Relaxed structures: Pm-3m SrTl(110) on C2/c ZrMo2O8(001)

2 cells of SrTl(110) on 1 of ZrMo2O8(001), with [1-1-1] along [1-10]; the film is strained by +0.6% and −2.6% in the plane and +1.1% along its normal. The learned potential PET-MAD placed the film on the substrate, for up to three pairs of terminations. DFT then relaxed up to 6 Å on each side of the interface, with the rest of the substrate held and the rest of the film rigid, and the same atoms of each slab alone.

The interface (12 Mo, 48 O, 10 Sr, 10 Tl and 6 Zr atoms), relaxed in r2SCAN+rVV10:
86
Lattice="6.9537 0 0 2.5202 6.481 0 0 0 46.08" pbc="T T F"
O 4.474 0.001 7.137
O 7.08 1.477 7.305
O 8.525 4.081 7.923
O 5.857 3.843 8.089
O 4.037 5.753 8.108
Mo 7.239 2.905 8.405
Zr 8.943 6.142 8.373
Mo 5.728 6.415 8.383
O 2.803 1.538 8.762
O 6.605 1.325 9.623
O 7.09 5.941 9.576
O 7.4 3.368 10.357
O 2.419 5.29 10.395
O 3.978 3.043 10.992
O 5.205 5.462 11.183
Mo 6.64 1.821 11.513
Zr 7.308 5.13 11.545
Mo 3.69 4.602 11.55
O 5.271 0.741 11.81
O 0.993 0.944 12.112
O 6.466 3.333 12.6
O 2.004 4.552 12.713
O 4.188 4.441 13.488
O 6.68 5.66 13.601
O 2.688 1.522 14.151
O 5.378 1.754 14.422
Mo 2.485 4.364 14.629
Mo 4.015 0.654 14.727
Zr 5.841 3.804 14.678
O 7.919 3.492 14.933
O 9.11 5.916 15.205
O 3.807 3.694 15.754
O 5.846 5.575 15.867
O 4.014 1.17 16.642
O 6.053 3.051 16.755
O 0.75 0.829 17.305
O 1.94 3.253 17.576
Zr 4.019 2.941 17.832
Mo 5.845 6.091 17.783
Mo 7.375 2.381 17.881
O 4.482 4.991 18.088
O 7.172 5.223 18.359
O 3.18 1.085 18.909
O 5.671 2.304 19.022
O 0.902 2.193 19.797
O 3.394 3.412 19.91
O 8.852 5.818 20.335
O 4.569 6.001 20.744
Mo 6.146 2.159 20.928
Zr 2.558 1.561 21.019
Mo 3.172 4.912 20.963
O 4.633 1.299 21.313
O 5.885 3.698 21.581
O 7.403 1.421 22.055
O 2.354 3.397 22.102
O 3.182 5.389 22.876
O 2.732 0.883 23.083
Zr 0.859 0.621 24.014
Mo 2.405 3.897 24.036
O 7.08 5.467 24.174
Mo 4.09 0.664 24.51
O 3.773 2.818 24.519
O 8.002 2.796 24.467
O 5.891 1.268 24.685
O 2.695 5.268 25.223
O 2.282 0.28 25.439
Sr 5.903 3.711 25.361
Sr 3.083 6.326 27.308
Tl 4.064 0.773 27.508
Tl 1.881 3.031 27.755
Tl 4.06 4.315 29.945
Tl 6.068 1.722 29.97
Sr 7.452 4.819 30.164
Sr 2.56 1.251 30.442
Tl 1.598 3.031 33.126
Sr 5.075 3.031 33.126
Sr 2.858 6.271 33.126
Tl 6.335 6.271 33.126
Sr 2.704 1.409 35.957
Sr 7.441 4.65 35.957
Tl 6.187 1.41 36.102
Tl 3.97 4.651 36.102
Tl 1.605 3.036 38.78
Tl 6.342 6.276 38.78
Sr 5.081 3.031 38.95
Sr 2.864 6.272 38.95

The strained slab of Pm-3m SrTl(110) alone (10 Sr and 10 Tl atoms), relaxed in r2SCAN+rVV10:
20
Lattice="6.9537 0 0 2.5202 6.481 0 0 0 25.6" pbc="T T F"
Sr 5.467 3.206 6.915
Sr 2.809 6.146 7.104
Tl 3.815 0.097 7.215
Tl 1.97 2.795 7.213
Tl 5.982 1.437 9.833
Tl 4.001 4.333 9.83
Sr 7.478 4.587 10.017
Sr 2.521 1.197 10.145
Tl 1.563 2.923 12.895
Sr 5.04 2.923 12.895
Sr 2.823 6.163 12.895
Tl 6.3 6.163 12.895
Sr 2.669 1.301 15.726
Sr 7.406 4.542 15.726
Tl 6.152 1.302 15.871
Tl 3.935 4.542 15.871
Tl 1.57 2.928 18.549
Tl 6.307 6.168 18.549
Sr 5.046 2.923 18.719
Sr 2.829 6.163 18.719
